Relaxed structures: Fm-3m LaSe(100) on Fm-3m GeTe(100)

5 cells of LaSe(100) on 5 of GeTe(100), with [03-1] along [01-3]; the film is strained by −2.3% and −2.3% in the plane and +0.7% along its normal. The learned potential PET-MAD placed the film on the substrate, for up to three pairs of terminations. DFT then relaxed up to 6 Å on each side of the interface, with the rest of the substrate held and the rest of the film rigid, and the same atoms of each slab alone.

The interface (40 Ge, 20 La, 20 Se and 40 Te atoms), relaxed in r2SCAN+rVV10:
120
Lattice="4.2036 8.4071 0 -8.4071 4.2036 0 0 0 48" pbc="T T F"
Te -4.203 4.084 7.317
Te 0.001 4.084 7.317
Te -4.203 8.287 7.317
Te 0.001 8.288 7.317
Te -4.203 12.491 7.317
Ge -2.101 2.268 7.489
Ge -6.304 6.472 7.489
Ge -2.101 6.472 7.489
Ge 2.103 6.472 7.489
Ge -2.101 10.676 7.489
Ge -0.004 0.092 10.152
Ge -4.208 4.295 10.152
Ge -0.004 4.295 10.152
Ge -4.208 8.499 10.152
Ge -0.004 8.499 10.152
Te -2.101 2.001 10.271
Te -6.305 6.205 10.271
Te -2.101 6.205 10.271
Te 2.102 6.205 10.271
Te -2.101 10.408 10.271
Te 0 0 13.294
Ge -2.102 2.102 13.294
Te -4.204 4.204 13.294
Te 0 4.204 13.294
Ge -6.305 6.305 13.294
Ge -2.102 6.305 13.294
Ge 2.102 6.305 13.294
Te -4.204 8.407 13.294
Te 0 8.407 13.294
Ge -2.102 10.509 13.294
Ge 0 0 16.266
Te -2.102 2.102 16.266
Ge -4.204 4.204 16.266
Ge 0 4.204 16.266
Te -6.305 6.305 16.266
Te -2.102 6.305 16.266
Te 2.102 6.305 16.266
Ge -4.204 8.407 16.266
Ge 0 8.407 16.266
Te -2.102 10.509 16.266
Te 0 0 19.239
Ge -2.102 2.102 19.239
Te -4.204 4.204 19.239
Te 0 4.204 19.239
Ge -6.305 6.305 19.239
Ge -2.102 6.305 19.239
Ge 2.102 6.305 19.239
Te -4.204 8.407 19.239
Te 0 8.407 19.239
Ge -2.102 10.509 19.239
Ge 0 0 22.211
Te -2.102 2.102 22.211
Ge -4.204 4.204 22.211
Ge 0 4.204 22.211
Te -6.305 6.305 22.211
Te -2.102 6.305 22.211
Te 2.102 6.305 22.211
Ge -4.204 8.407 22.211
Ge 0 8.407 22.211
Te -2.102 10.509 22.211
Ge -2.032 2.136 25.139
Ge -6.211 6.443 25.137
Ge -2.042 6.467 25.068
Te -0.004 8.391 25.143
Te 0.003 4.187 25.246
Ge 2.192 6.385 25.183
Te -4.214 8.388 25.171
Ge -2.003 10.52 25.204
Te -4.198 12.593 25.195
Te -4.199 4.162 25.371
Ge -8.281 4.212 27.951
Ge 0.184 4.376 28.115
Te -2.065 6.278 28.127
Ge -3.897 4.136 28.154
Te 2.061 6.363 28.243
Te -2.094 1.993 28.328
Te -6.37 6.239 28.289
Te -2.199 10.431 28.261
Ge -3.957 8.255 28.492
Ge 0.002 8.334 28.452
La -5.591 3.994 30.873
La 0.235 3.066 30.974
La -4.716 9.794 31.119
La -2.243 6.611 31.314
La 1.155 8.986 31.276
Se -0.084 0.147 31.571
Se -2.687 3.608 31.647
Se 0.701 5.992 31.662
Se -5.237 6.876 31.714
Se -1.775 9.529 31.739
Se 0.279 3.095 34.468
Se -5.593 3.955 34.494
Se -2.233 6.473 34.529
Se 1.139 8.983 34.506
Se -4.753 9.833 34.475
La -0.119 0.157 34.626
La -2.659 3.53 34.639
La 0.709 6.033 34.639
La -5.181 6.893 34.655
La -1.803 9.419 34.666
Se -0.134 0.157 37.636
Se -2.656 3.52 37.636
Se 0.707 6.042 37.636
Se -5.178 6.883 37.636
Se -1.815 9.405 37.636
La 0.288 3.099 37.692
La -5.597 3.94 37.692
La -2.234 6.462 37.692
La 1.129 8.984 37.692
La -4.756 9.825 37.692
La -0.135 0.162 40.55
La -2.657 3.525 40.55
La 0.706 6.047 40.55
La -5.179 6.888 40.55
La -1.817 9.41 40.55
Se 0.286 3.105 40.88
Se -5.599 3.946 40.88
Se -2.237 6.468 40.88
Se 1.126 8.99 40.88
Se -4.759 9.831 40.88

The strained slab of Fm-3m LaSe(100) alone (20 La and 20 Se atoms), relaxed in r2SCAN+rVV10:
40
Lattice="4.2036 8.4071 0 -8.4071 4.2036 0 0 0 23.04" pbc="T T F"
Se -0.07 0.09 6.707
Se -2.592 3.453 6.707
Se 0.771 5.975 6.707
Se -5.114 6.816 6.707
Se -1.751 9.338 6.707
La 0.351 3.033 7.072
La -5.534 3.873 7.072
La -2.171 6.395 7.072
La 1.191 8.917 7.072
La -4.694 9.758 7.072
La -0.069 0.088 9.863
La -2.592 3.451 9.863
La 0.771 5.973 9.863
La -5.114 6.814 9.863
La -1.751 9.336 9.863
Se 0.351 3.031 10.037
Se -5.534 3.872 10.037
Se -2.171 6.394 10.037
Se 1.192 8.916 10.037
Se -4.693 9.757 10.037
Se -0.07 0.087 13.009
Se -2.592 3.45 13.009
Se 0.771 5.972 13.009
Se -5.114 6.813 13.009
Se -1.751 9.335 13.009
La 0.352 3.029 13.064
La -5.533 3.87 13.064
La -2.17 6.392 13.064
La 1.193 8.914 13.064
La -4.692 9.755 13.064
La -0.071 0.092 15.923
La -2.593 3.455 15.923
La 0.769 5.977 15.923
La -5.115 6.818 15.923
La -1.753 9.34 15.923
Se 0.349 3.035 16.252
Se -5.536 3.876 16.252
Se -2.173 6.398 16.252
Se 1.19 8.92 16.252
Se -4.695 9.761 16.252
